Relaxed crystal structures

Rh2MoO6 (P-31m), relaxed in r2SCAN:
{"group": "P-31m", "cell": {"a": 5.031, "c": 4.257}, "sites": [["Mo", "1a", 0, 0, 0], ["Rh", "2d", "1/3", "2/3", 0.5], ["O", "6k", 0.3247, 0, 0.2479]]}

Ir2MoO6 (P312), relaxed in r2SCAN:
{"group": "P312", "cell": {"a": 4.859, "c": 4.678}, "sites": [["Ir", "1a", 0, 0, 0], ["Mo", "1d", "1/3", "2/3", 0.5], ["Ir", "1f", "2/3", "1/3", 0.5], ["O", "6l", 0.322, 0.985, 0.254]]}

Rh2MoO6 (P2), relaxed in r2SCAN:
{"group": "P2", "cell": {"a": 4.958, "b": 8.646, "c": 4.402, "beta": 89.78}, "sites": [["Mo", "1a", 0, 0, 0], ["Rh", "1c", 0.5, 0.1738, 0], ["Rh", "1b", 0, 0.3311, 0.5], ["Mo", "1c", 0.5, 0.5139, 0], ["Rh", "1b", 0, 0.6709, 0.5], ["Rh", "1d", 0.5, 0.8477, 0.5], ["O", "2e", 0.3222, 0.0018, 0.2375], ["O", "2e", 0.8405, 0.1627, 0.2481], ["O", "2e", 0.3299, 0.3484, 0.2325], ["O", "2e", 0.8232, 0.504, 0.2564], ["O", "2e", 0.3412, 0.6721, 0.2493], ["O", "2e", 0.8392, 0.843, 0.2544]]}

Rh2MoO6 (P2), relaxed in r2SCAN:
{"group": "P2", "cell": {"a": 4.899, "b": 8.574, "c": 4.514, "beta": 89.49}, "sites": [["Mo", "1a", 0, 0, 0], ["Rh", "1c", 0.5, 0.1596, 0], ["Rh", "1b", 0, 0.3273, 0.5], ["Rh", "1c", 0.5, 0.5029, 0], ["Mo", "1b", 0, 0.6512, 0.5], ["Rh", "1d", 0.5, 0.8316, 0.5], ["O", "2e", 0.3153, -0.0145, 0.24], ["O", "2e", 0.8415, 0.1563, 0.2506], ["O", "2e", 0.3456, 0.3296, 0.2406], ["O", "2e", 0.8313, 0.5049, 0.2516], ["O", "2e", 0.3198, 0.6643, 0.2568], ["O", "2e", 0.848, 0.8276, 0.2571]]}
